Relaxed structures from a DFT study of Y on Ga's site at the intrinsic stacking fault on (111) in GaSb (F-43m)

They can include metastable forms and reference structures, such as a clean host or a free molecule. Learned potentials proposed many of the starting structures, and made any amorphous part.

A guest at one site (Ga95Sb96Y), relaxed in r2SCAN:
192
Lattice="13.009 -7.5107 0 0 15.0215 0 0 0 28.3559" pbc="T T T"
Sb 6.502 -3.754 2.63
Sb 10.845 -3.758 2.642
Sb 0.001 0 2.638
Sb 4.336 0 2.638
Sb 8.67 0.002 2.63
Sb 2.168 3.755 2.638
Sb 6.5 3.753 2.642
Sb 10.844 3.756 2.63
Sb 0 7.508 2.63
Sb 4.337 7.508 2.63
Sb 8.675 7.512 2.63
Sb 2.168 11.271 2.642
Ga 8.669 -5.004 3.51
Ga 6.505 -1.252 3.517
Ga 2.169 -1.246 3.528
Ga 10.837 -1.25 3.51
Ga 0.005 2.501 3.528
Ga 4.332 2.501 3.528
Ga 8.677 2.506 3.51
Ga 2.169 6.26 3.517
Ga 6.509 6.261 3.51
Ga 10.841 6.259 3.517
Ga 0.001 10.01 3.51
Ga 4.336 10.01 3.51
Sb 8.664 -5.001 6.161
Sb 6.504 -1.251 6.171
Sb 2.168 -1.245 6.183
Sb 10.832 -1.248 6.161
Sb 0.006 2.5 6.183
Sb 4.33 2.5 6.183
Sb 8.681 2.51 6.161
Sb 2.168 6.258 6.171
Sb 6.514 6.263 6.161
Sb 10.842 6.259 6.171
Sb 0.001 10.004 6.161
Sb 4.335 10.004 6.161
Ga 10.83 -6.252 7.037
Ga 12.998 -2.497 7.037
Ga 6.516 1.259 7.037
Ga 10.841 1.252 7.05
Ga 4.349 5.014 7.037
Ga 6.505 8.763 7.05
Ga 0.001 12.505 7.037
Ga 4.336 12.505 7.037
Ga 8.671 -2.502 7.056
Ga 2.168 1.252 7.103
Ga 8.675 5.009 7.056
Ga 2.169 8.76 7.056
Sb 8.671 -2.503 9.711
Sb 12.986 -2.489 9.684
Sb 6.528 1.263 9.684
Sb 10.84 1.251 9.702
Sb 4.358 5.022 9.684
Sb 8.674 5.008 9.711
Sb 13.007 4.98 9.684
Sb 2.168 8.76 9.711
Sb 6.504 8.762 9.702
Sb 10.816 8.774 9.684
Sb 4.338 12.491 9.684
Sb 2.168 1.251 9.77
Ga 4.392 -0.032 10.547
Ga 2.168 3.82 10.547
Ga 12.953 7.479 10.546
Ga 10.839 -3.754 10.601
Ga 8.68 0.001 10.599
Ga 13.005 0.006 10.599
Ga 10.838 3.749 10.599
Ga 6.507 3.757 10.601
Ga 4.34 7.517 10.599
Ga 8.666 7.512 10.599
Ga 2.168 11.264 10.601
Ga 6.508 11.259 10.599
Sb 4.586 -0.145 13.181
Sb 2.168 4.045 13.181
Sb 12.755 7.364 13.18
Sb 10.846 -3.759 13.274
Sb 8.726 -0.014 13.27
Sb 12.992 0.054 13.27
Sb 10.801 3.714 13.27
Sb 6.499 3.752 13.274
Sb 8.617 7.497 13.27
Sb 4.351 7.564 13.27
Sb 6.543 11.224 13.269
Sb 2.168 11.272 13.274
Y 2.165 1.25 14.072
Ga 8.678 -2.508 14.166
Ga 12.97 -2.424 14.171
Ga 6.591 1.245 14.171
Ga 10.84 1.251 14.185
Ga 12.958 4.933 14.171
Ga 8.666 5.003 14.166
Ga 4.374 5.086 14.171
Ga 2.167 8.769 14.166
Ga 6.503 8.762 14.185
Ga 10.751 8.755 14.171
Ga 4.386 12.444 14.172
Sb 4.343 -2.504 16.841
Sb 8.673 -2.503 16.835
Sb 6.509 1.247 16.841
Sb 10.841 1.252 16.848
Sb 0.003 5.013 16.841
Sb 4.334 5.013 16.841
Sb 8.673 5.007 16.836
Sb 13.003 5.007 16.841
Sb 2.169 8.763 16.835
Sb 6.505 8.763 16.848
Sb 10.838 8.758 16.841
Sb 2.169 1.252 17.023
Ga 6.509 -3.754 17.733
Ga 10.842 -3.755 17.722
Ga 8.675 -0.002 17.733
Ga 6.506 3.756 17.722
Ga 10.839 3.756 17.733
Ga 0.003 7.514 17.733
Ga 4.336 7.514 17.733
Ga 8.673 7.509 17.733
Ga 2.169 11.266 17.722
Ga 4.362 -0.013 17.78
Ga 2.169 3.784 17.78
Ga 12.986 7.498 17.78
Sb 6.509 -3.756 20.386
Sb 10.842 -3.756 20.376
Sb 4.359 -0.013 20.421
Sb 8.675 -0.004 20.386
Sb 2.168 3.782 20.421
Sb 6.503 3.754 20.377
Sb 10.836 3.755 20.386
Sb 0.002 7.515 20.386
Sb 4.334 7.515 20.386
Sb 8.67 7.507 20.386
Sb 12.986 7.497 20.421
Sb 2.168 11.267 20.376
Ga 8.676 -5.01 21.264
Ga 13.008 -5.006 21.268
Ga 6.522 -1.262 21.293
Ga 10.845 -1.253 21.264
Ga 4.338 2.505 21.268
Ga 8.67 2.501 21.264
Ga 10.824 6.249 21.293
Ga 2.169 6.279 21.293
Ga 6.501 6.258 21.264
Ga 0 10.018 21.264
Ga 4.337 10.018 21.264
Ga 2.169 13.768 21.268
Sb 8.675 -5.008 23.919
Sb 13.008 -5.007 23.922
Sb 6.514 -1.257 23.94
Sb 10.843 -1.253 23.919
Sb 4.338 2.504 23.922
Sb 8.671 2.502 23.919
Sb 2.168 6.27 23.94
Sb 6.503 6.258 23.919
Sb 10.831 6.253 23.94
Sb 0 10.016 23.919
Sb 4.336 10.016 23.919
Sb 2.168 13.768 23.922
Ga 10.841 -6.259 24.805
Ga 4.337 -2.504 24.805
Ga 8.682 -2.509 24.812
Ga 2.169 1.252 24.801
Ga 6.505 1.252 24.805
Ga 10.841 1.252 24.799
Ga 0 5.007 24.805
Ga 4.337 5.007 24.805
Ga 8.664 5.002 24.812
Ga 2.169 8.773 24.812
Ga 6.505 8.763 24.799
Ga 0 12.518 24.805
Sb 10.842 -6.258 27.458
Sb 4.335 -2.503 27.458
Sb 8.678 -2.507 27.463
Sb 2.168 1.252 27.456
Sb 6.503 1.252 27.458
Sb 10.841 1.252 27.452
Sb 0 5.006 27.458
Sb 4.336 5.006 27.458
Sb 8.667 5.004 27.463
Sb 2.168 8.769 27.463
Sb 6.504 8.762 27.452
Sb 0.001 12.518 27.458
Ga 6.505 -3.755 28.335
Ga 10.845 -3.758 28.346
Ga 0.001 0.001 28.34
Ga 4.336 0 28.34
Ga 8.673 0 28.335
Ga 2.169 3.755 28.34
Ga 6.501 3.753 28.346
Ga 10.842 3.756 28.335
Ga 0 7.511 28.335
Ga 4.337 7.511 28.335
Ga 8.673 7.511 28.335
Ga 2.169 11.271 28.346

A guest at one site (Ga95Sb96Y), relaxed in r2SCAN:
192
Lattice="13.009 -7.5107 0 0 15.0215 0 0 0 28.3559" pbc="T T T"
Sb 10.84 -3.757 2.627
Sb 6.486 -3.745 2.613
Sb -0.001 0 2.636
Sb 4.335 0.001 2.627
Sb 8.672 0 2.636
Sb 2.169 3.754 2.627
Sb 6.522 3.766 2.613
Sb 10.842 3.755 2.627
Sb -0.001 7.49 2.613
Sb 4.336 7.51 2.636
Sb 8.673 7.512 2.627
Sb 2.166 11.266 2.627
Ga 8.652 -4.995 3.476
Ga 2.169 -1.252 3.518
Ga 10.839 -1.257 3.515
Ga 6.501 -1.248 3.515
Ga 0 2.505 3.518
Ga 4.357 2.516 3.476
Ga 8.678 2.505 3.515
Ga 2.169 6.254 3.515
Ga 6.508 6.263 3.515
Ga 10.84 6.258 3.518
Ga 0 9.99 3.476
Ga 4.331 10.015 3.515
Sb 8.636 -4.987 6.118
Sb 4.371 2.524 6.117
Sb -0.001 9.973 6.118
Sb 2.169 -1.253 6.172
Sb 10.839 -1.257 6.171
Sb 6.5 -1.249 6.171
Sb -0.001 2.505 6.172
Sb 8.677 2.505 6.171
Sb 2.168 6.254 6.171
Sb 6.508 6.262 6.171
Sb 10.838 6.258 6.172
Sb 4.331 10.016 6.171
Ga 10.793 -6.232 6.99
Ga 2.216 1.279 6.989
Ga 0 12.463 6.99
Ga 4.336 -2.504 7.063
Ga 8.668 -2.501 7.053
Ga 10.84 1.246 7.053
Ga 6.509 1.255 7.053
Ga 0 5.007 7.063
Ga 4.341 5.01 7.053
Ga 8.672 5.007 7.062
Ga 2.168 8.757 7.053
Ga 6.499 8.765 7.053
Sb 10.625 -6.134 9.618
Sb 2.385 1.378 9.617
Sb -0.001 12.268 9.617
Sb 4.33 -2.5 9.719
Sb 8.635 -2.471 9.709
Sb 10.832 1.204 9.709
Sb 6.551 1.268 9.709
Sb -0.001 5 9.719
Sb 4.373 5.039 9.709
Sb 8.678 5.01 9.719
Sb 2.178 8.714 9.709
Sb 6.458 8.779 9.71
Ga 6.496 -3.75 10.609
Ga 10.793 -3.696 10.603
Y 0.001 0 10.616
Ga 4.411 0.011 10.604
Ga 8.673 0 10.61
Ga 10.812 3.686 10.603
Ga 2.215 3.815 10.604
Ga 6.513 3.76 10.61
Ga 0 7.501 10.609
Ga 4.337 7.51 10.61
Ga 8.598 7.521 10.603
Ga 2.196 11.196 10.603
Sb 6.505 -3.756 13.28
Sb 10.836 -3.758 13.279
Sb 4.337 0.004 13.279
Sb 8.672 0 13.277
Sb 2.173 3.753 13.279
Sb 6.504 3.755 13.28
Sb 10.845 3.752 13.278
Sb 0 7.51 13.28
Sb 4.336 7.51 13.277
Sb 8.672 7.515 13.278
Sb 2.164 11.263 13.279
Sb -0.001 0 13.535
Ga 10.804 -6.239 14.244
Ga 4.335 -2.504 14.168
Ga 8.672 -2.503 14.173
Ga 6.505 1.25 14.173
Ga 2.203 1.271 14.243
Ga 10.838 1.251 14.172
Ga -0.001 5.005 14.168
Ga 4.335 5.008 14.173
Ga 8.673 5.007 14.168
Ga 2.169 8.761 14.173
Ga 6.502 8.76 14.172
Ga -0.001 12.476 14.243
Sb 4.334 -2.501 16.841
Sb 8.671 -2.501 16.842
Sb 10.842 1.248 16.842
Sb 6.51 1.254 16.842
Sb 0.002 5.003 16.841
Sb 4.341 5.01 16.842
Sb 8.678 5.01 16.841
Sb 2.17 8.759 16.842
Sb 6.502 8.765 16.842
Sb 10.817 -6.244 16.897
Sb 2.196 1.267 16.897
Sb 0.002 12.488 16.897
Ga 6.504 -3.753 17.728
Ga 0.003 0.001 17.72
Ga 8.675 0.001 17.729
Ga 6.51 3.758 17.728
Ga 0.002 7.508 17.727
Ga 4.339 7.511 17.729
Ga 10.838 -3.737 17.751
Ga 4.356 -0.004 17.751
Ga 10.83 3.743 17.751
Ga 2.175 3.774 17.751
Ga 8.657 7.507 17.751
Ga 2.183 11.254 17.751
Sb 6.506 -3.756 20.381
Sb 10.842 -3.747 20.397
Sb 0.001 0 20.374
Sb 4.345 -0.005 20.397
Sb 8.674 0 20.381
Sb 2.169 3.764 20.397
Sb 6.505 3.755 20.381
Sb 10.834 3.751 20.397
Sb 0.001 7.511 20.381
Sb 4.337 7.51 20.381
Sb 8.666 7.506 20.397
Sb 2.177 11.262 20.397
Ga 8.673 -5.007 21.265
Ga 2.167 -1.251 21.263
Ga 6.513 -1.256 21.271
Ga 10.842 -1.244 21.271
Ga 0.001 2.501 21.263
Ga 4.339 2.504 21.265
Ga 8.667 2.5 21.271
Ga 2.17 6.267 21.271
Ga 6.499 6.255 21.271
Ga 10.844 6.26 21.263
Ga 0.001 10.013 21.265
Ga 4.344 10.01 21.271
Sb 8.673 -5.007 23.919
Sb 2.166 -1.251 23.914
Sb 6.508 -1.254 23.921
Sb 10.841 -1.249 23.921
Sb 0.001 2.501 23.914
Sb 4.337 2.504 23.919
Sb 8.67 2.501 23.921
Sb 2.169 6.262 23.921
Sb 6.502 6.257 23.921
Sb 10.844 6.26 23.914
Sb 0.001 10.013 23.919
Sb 4.34 10.012 23.921
Ga 10.842 -6.259 24.799
Ga 4.335 -2.502 24.791
Ga 8.676 -2.504 24.803
Ga 2.169 1.252 24.799
Ga 6.504 1.25 24.803
Ga 10.841 1.254 24.803
Ga 0.001 5.005 24.791
Ga 4.335 5.007 24.803
Ga 8.676 5.008 24.791
Ga 2.17 8.764 24.803
Ga 6.507 8.761 24.803
Ga 0.001 12.518 24.799
Sb 4.331 -2.501 27.441
Sb 0 5.001 27.441
Sb 8.678 5.01 27.441
Sb 10.841 -6.26 27.452
Sb 8.673 -2.504 27.454
Sb 2.168 1.251 27.452
Sb 6.505 1.251 27.454
Sb 10.841 1.251 27.454
Sb 4.336 5.007 27.455
Sb 2.168 8.762 27.454
Sb 6.504 8.762 27.454
Sb 0 12.518 27.452
Ga 6.496 -3.75 28.321
Ga 10.843 -3.756 28.332
Ga 0 0 28.337
Ga 4.336 -0.001 28.332
Ga 8.673 0 28.337
Ga 2.167 3.755 28.332
Ga 6.514 3.76 28.321
Ga 10.841 3.756 28.332
Ga 0 7.501 28.321
Ga 4.337 7.511 28.337
Ga 8.674 7.51 28.332
Ga 2.169 11.267 28.332

A guest at one site (Ga95Sb96Y), relaxed in r2SCAN:
192
Lattice="13.009 -7.5107 0 0 15.0215 0 0 0 28.3559" pbc="T T T"
Sb 6.51 -3.759 2.646
Sb 10.842 -3.757 2.642
Sb 0 0 2.638
Sb 4.335 0 2.642
Sb 8.673 0 2.634
Sb 2.168 3.754 2.642
Sb 6.5 3.752 2.646
Sb 10.842 3.756 2.642
Sb 0 7.516 2.646
Sb 4.337 7.51 2.634
Sb 8.675 7.511 2.642
Sb 2.167 11.267 2.642
Ga 8.678 -5.01 3.53
Ga 2.167 -1.251 3.525
Ga 6.506 -1.251 3.518
Ga 10.841 -1.252 3.518
Ga 0.001 2.502 3.525
Ga 4.333 2.501 3.531
Ga 8.674 2.502 3.518
Ga 2.17 6.259 3.518
Ga 6.505 6.26 3.518
Ga 10.843 6.26 3.525
Ga 0.001 10.019 3.53
Ga 4.337 10.013 3.518
Sb 8.678 -5.01 6.184
Sb 2.167 -1.251 6.179
Sb 6.506 -1.25 6.169
Sb 10.84 -1.253 6.169
Sb 0.001 2.501 6.18
Sb 4.332 2.5 6.184
Sb 8.675 2.502 6.169
Sb 2.171 6.258 6.169
Sb 6.505 6.261 6.169
Sb 10.843 6.26 6.18
Sb 0.001 10.019 6.184
Sb 4.336 10.013 6.169
Ga 4.34 -2.505 7.047
Ga 0.001 5.009 7.048
Ga 8.672 5.006 7.047
Ga 10.847 -6.262 7.073
Ga 8.671 -2.503 7.052
Ga 2.165 1.249 7.072
Ga 10.842 1.249 7.052
Ga 6.508 1.253 7.052
Ga 4.34 5.008 7.052
Ga 2.169 8.76 7.052
Ga 6.503 8.764 7.052
Ga 0.001 12.523 7.072
Sb 10.846 -6.262 9.728
Sb 4.343 -2.508 9.697
Sb 8.669 -2.501 9.702
Sb 2.164 1.249 9.728
Sb 10.841 1.245 9.702
Sb 6.511 1.254 9.702
Sb 0.001 5.013 9.697
Sb 4.342 5.01 9.702
Sb 8.667 5.003 9.697
Sb 2.169 8.756 9.702
Sb 6.5 8.765 9.702
Sb 0.001 12.523 9.727
Ga 6.507 -3.756 10.598
Ga 10.841 -3.744 10.58
Ga 0.001 0 10.649
Ga 4.348 -0.005 10.58
Ga 8.674 0 10.594
Ga 10.833 3.748 10.579
Ga 2.171 3.767 10.58
Ga 6.504 3.754 10.598
Ga 0.001 7.512 10.598
Ga 4.338 7.511 10.594
Ga 8.663 7.506 10.58
Ga 2.179 11.259 10.58
Sb 10.84 -3.729 13.243
Sb 4.361 -0.014 13.243
Sb 10.817 3.741 13.243
Sb 2.169 3.782 13.243
Sb 8.649 7.497 13.243
Sb 2.192 11.251 13.243
Sb 6.508 -3.758 13.269
Sb 0 -0.001 13.336
Sb 8.673 0 13.262
Sb 6.501 3.753 13.269
Sb 0 7.514 13.269
Sb 4.337 7.51 13.262
Ga 10.783 -6.227 14.114
Ga 2.225 1.284 14.113
Ga -0.001 12.451 14.113
Ga 4.34 -2.507 14.163
Ga 8.67 -2.498 14.163
Ga 6.511 1.249 14.163
Ga 10.836 1.246 14.163
Ga -0.001 5.011 14.163
Ga 4.338 5.013 14.163
Ga 8.668 5.004 14.163
Ga 2.172 8.756 14.163
Ga 6.498 8.76 14.163
Sb 10.576 -6.105 16.744
Sb 2.435 1.406 16.744
Sb 0 12.211 16.744
Sb 4.333 -2.501 16.832
Sb 8.634 -2.462 16.833
Sb 10.825 1.197 16.833
Sb 6.56 1.265 16.833
Sb 0 5.003 16.832
Sb 4.376 5.049 16.833
Sb 8.676 5.009 16.832
Sb 2.185 8.708 16.833
Sb 6.45 8.776 16.833
Y 0.002 0 17.568
Ga 6.499 -3.752 17.725
Ga 10.793 -3.676 17.731
Ga 4.429 0.003 17.73
Ga 8.673 0 17.742
Ga 10.797 3.675 17.73
Ga 2.217 3.835 17.731
Ga 6.511 3.759 17.725
Ga 0 7.504 17.725
Ga 4.337 7.511 17.742
Ga 8.581 7.513 17.73
Ga 2.213 11.185 17.73
Sb 6.5 -3.753 20.379
Sb 10.839 -3.753 20.385
Sb 4.339 0 20.384
Sb 8.673 0 20.392
Sb 2.169 3.758 20.385
Sb 6.508 3.758 20.379
Sb 10.839 3.754 20.384
Sb 0 7.506 20.379
Sb 4.336 7.511 20.392
Sb 8.67 7.511 20.384
Sb 2.169 11.264 20.384
Sb 0 0 20.531
Ga 8.668 -5.004 21.262
Ga 2.185 -1.261 21.309
Ga 6.504 -1.252 21.272
Ga 10.842 -1.252 21.271
Ga 0 2.523 21.309
Ga 4.341 2.506 21.262
Ga 8.673 2.505 21.271
Ga 2.168 6.259 21.272
Ga 6.506 6.259 21.271
Ga 10.825 6.25 21.309
Ga 0 10.009 21.262
Ga 4.336 10.016 21.271
Sb 8.672 -5.007 23.918
Sb 6.506 -1.255 23.926
Sb 10.842 -1.249 23.926
Sb 4.336 2.504 23.918
Sb 8.669 2.504 23.926
Sb 2.166 6.262 23.926
Sb 6.502 6.256 23.926
Sb 0 10.014 23.918
Sb 4.339 10.014 23.926
Sb 2.188 -1.264 23.953
Sb 0 2.527 23.953
Sb 10.82 6.247 23.953
Ga 10.839 -6.258 24.805
Ga 4.351 -2.512 24.83
Ga 8.676 -2.504 24.805
Ga 6.502 1.25 24.805
Ga 2.17 1.253 24.805
Ga 10.84 1.255 24.805
Ga 0 5.024 24.83
Ga 4.333 5.006 24.805
Ga 8.658 4.999 24.83
Ga 2.169 8.766 24.805
Ga 6.507 8.761 24.805
Ga 0 12.516 24.805
Sb 10.84 -6.259 27.46
Sb 4.344 -2.508 27.478
Sb 8.674 -2.505 27.459
Sb 2.169 1.252 27.459
Sb 6.503 1.251 27.459
Sb 10.841 1.254 27.459
Sb 0 5.016 27.478
Sb 4.335 5.006 27.459
Sb 8.665 5.003 27.478
Sb 2.168 8.764 27.459
Sb 6.506 8.762 27.459
Sb 0 12.517 27.459
Ga 10.841 -3.756 28.345
Ga 0 0 28.34
Ga 4.336 0 28.345
Ga 8.673 0 28.338
Ga 2.169 3.755 28.345
Ga 10.842 3.756 28.345
Ga 4.337 7.511 28.338
Ga 8.673 7.511 28.345
Ga 2.168 11.266 28.345
Ga 6.513 -3.76 28.351
Ga 6.497 3.751 28.351
Ga 0 7.52 28.351

A guest at one site (Ga95Sb96Y), relaxed in r2SCAN:
192
Lattice="13.009 -7.5107 0 0 15.0215 0 0 0 28.3559" pbc="T T T"
Ga 4.377 -0.022 0.062
Ga 2.169 3.802 0.061
Ga 12.971 7.489 0.062
Sb 6.509 -3.756 2.646
Sb 10.841 -3.755 2.641
Sb 8.676 -0.003 2.646
Sb 6.506 3.756 2.642
Sb 10.838 3.755 2.646
Sb 0.002 7.514 2.646
Sb 4.336 7.515 2.646
Sb 8.671 7.508 2.646
Sb 2.169 11.266 2.642
Sb 4.368 -0.018 2.699
Sb 2.169 3.792 2.699
Sb 12.978 7.493 2.699
Ga 8.676 -5.01 3.526
Ga 13.007 -5.005 3.532
Ga 10.846 -1.251 3.527
Ga 4.341 2.506 3.532
Ga 8.672 2.501 3.527
Ga 6.502 6.259 3.527
Ga -0.001 10.018 3.527
Ga 4.339 10.018 3.527
Ga 2.169 13.766 3.532
Ga 6.531 -1.266 3.565
Ga 10.817 6.245 3.565
Ga 2.169 6.288 3.565
Sb 8.675 -5.008 6.181
Sb 6.517 -1.259 6.209
Sb 10.843 -1.253 6.181
Sb -0.001 2.504 6.186
Sb 4.339 2.504 6.186
Sb 8.672 2.502 6.181
Sb 2.169 6.273 6.209
Sb 6.504 6.258 6.181
Sb 10.83 6.252 6.209
Sb 0.001 10.016 6.181
Sb 4.337 10.016 6.181
Sb 2.169 13.767 6.186
Ga 10.841 -6.259 7.068
Ga 4.338 -2.505 7.069
Ga 8.685 -2.51 7.077
Ga 2.17 1.252 7.063
Ga 6.507 1.252 7.068
Ga 10.842 1.252 7.06
Ga 0 5.008 7.068
Ga 4.339 5.008 7.068
Ga 8.663 5.001 7.078
Ga 2.17 8.775 7.078
Ga 6.506 8.762 7.06
Ga 0.001 12.516 7.068
Sb 10.842 -6.259 9.719
Sb 8.678 -2.507 9.725
Sb 2.169 1.251 9.715
Sb 6.505 1.252 9.719
Sb 10.841 1.251 9.711
Sb 0 5.005 9.719
Sb 4.338 5.005 9.719
Sb 8.668 5.003 9.725
Sb 2.169 8.767 9.725
Sb 6.505 8.762 9.711
Sb 0.002 12.517 9.719
Sb 4.336 12.516 9.719
Ga 10.845 -3.758 10.611
Ga 0.002 0 10.602
Ga 4.337 0 10.602
Ga 8.675 0.001 10.599
Ga 2.169 3.754 10.602
Ga 6.503 3.753 10.611
Ga 10.843 3.753 10.599
Ga -0.001 7.51 10.599
Ga 4.339 7.51 10.599
Ga 8.673 7.512 10.599
Ga 2.169 11.269 10.611
Ga 6.505 11.264 10.599
Sb 10.84 -3.756 13.276
Sb 0.001 -0.001 13.27
Sb 4.335 -0.001 13.27
Sb 8.673 0.003 13.265
Sb 13.005 -0.003 13.265
Sb 2.168 3.753 13.27
Sb 6.505 3.755 13.276
Sb 10.844 3.752 13.265
Sb 4.34 7.508 13.265
Sb 8.672 7.514 13.265
Sb 2.168 11.264 13.277
Sb 6.501 11.262 13.265
Ga 8.664 -2.501 14.148
Ga 8.679 5.01 14.148
Ga 2.167 8.753 14.148
Ga 4.337 -2.504 14.16
Ga 6.503 1.248 14.16
Ga 2.167 1.25 14.164
Ga 10.84 1.25 14.163
Ga 0 5.006 14.159
Ga 4.334 5.006 14.16
Ga 13.006 5.006 14.16
Ga 6.503 8.761 14.163
Ga 10.84 8.759 14.159
Sb 10.841 -6.257 16.825
Sb 4.335 -2.504 16.825
Sb 8.655 -2.493 16.81
Sb 2.169 1.252 16.832
Sb 6.505 1.254 16.825
Sb 10.841 1.252 16.83
Sb -0.001 5.006 16.825
Sb 4.338 5.006 16.825
Sb 8.691 5.018 16.81
Sb 2.169 8.742 16.81
Sb 6.505 8.763 16.83
Sb 0.002 12.517 16.825
Ga 6.501 -3.754 17.715
Ga 10.821 -3.743 17.679
Ga 0 0 17.717
Ga 4.338 0 17.717
Ga 8.671 0.004 17.716
Ga 2.169 3.757 17.717
Ga 6.527 3.768 17.679
Ga 10.846 3.756 17.715
Ga -0.001 7.507 17.715
Ga 4.339 7.507 17.715
Ga 8.676 7.515 17.715
Ga 2.169 11.242 17.68
Sb 10.806 -3.735 20.319
Sb 6.538 3.775 20.319
Sb 2.168 11.226 20.319
Sb 4.338 -0.001 20.368
Sb 8.669 0.003 20.369
Sb 13.007 -0.004 20.368
Sb 2.168 3.758 20.368
Sb 10.844 3.756 20.368
Sb 4.337 7.507 20.368
Sb 8.675 7.514 20.368
Sb 13.006 7.51 20.368
Sb 6.5 11.267 20.368
Ga 12.964 -4.981 21.188
Ga 4.382 2.53 21.187
Ga 2.168 13.717 21.187
Ga 8.668 -5.005 21.252
Ga 6.505 -1.252 21.256
Ga 10.837 -1.248 21.252
Ga 8.677 2.506 21.252
Ga 2.168 6.26 21.256
Ga 6.509 6.262 21.252
Ga 10.84 6.259 21.255
Ga -0.001 10.01 21.252
Ga 4.337 10.009 21.252
Sb 12.794 -4.882 23.816
Sb 4.551 2.628 23.816
Sb 2.168 13.521 23.815
Sb 6.5 -1.249 23.913
Sb 10.805 -1.219 23.91
Sb 8.718 2.518 23.91
Sb 12.999 2.457 23.91
Sb 2.168 6.254 23.913
Sb 6.539 6.291 23.91
Sb 10.845 6.261 23.912
Sb 4.347 9.968 23.91
Sb 8.627 10.029 23.91
Ga 8.664 -2.498 24.803
Ga 12.966 -2.442 24.796
Y 2.168 1.251 24.817
Ga 6.578 1.259 24.797
Ga 10.84 1.252 24.809
Ga 12.979 4.941 24.796
Ga 8.681 5.012 24.803
Ga 4.379 5.067 24.797
Ga 2.168 8.753 24.803
Ga 6.505 8.762 24.809
Ga 10.768 8.77 24.796
Ga 4.367 12.451 24.797
Sb 10.841 -6.257 27.457
Sb 8.67 -2.501 27.458
Sb 13.008 -2.503 27.458
Sb 6.506 1.254 27.458
Sb 10.841 1.252 27.464
Sb 4.339 5.008 27.458
Sb 8.676 5.009 27.458
Sb 2.169 8.759 27.458
Sb 6.505 8.763 27.463
Sb 0.002 12.517 27.458
Sb 4.336 12.517 27.458
Sb 2.169 1.252 27.747
Ga 6.504 -3.753 28.346
Ga 10.839 -3.753 28.342
Ga 8.672 0.002 28.346
Ga 6.508 3.758 28.343
Ga 10.844 3.757 28.346
Ga 0.001 7.509 28.346
Ga 4.338 7.51 28.346
Ga 8.676 7.513 28.346
Ga 2.169 11.263 28.343
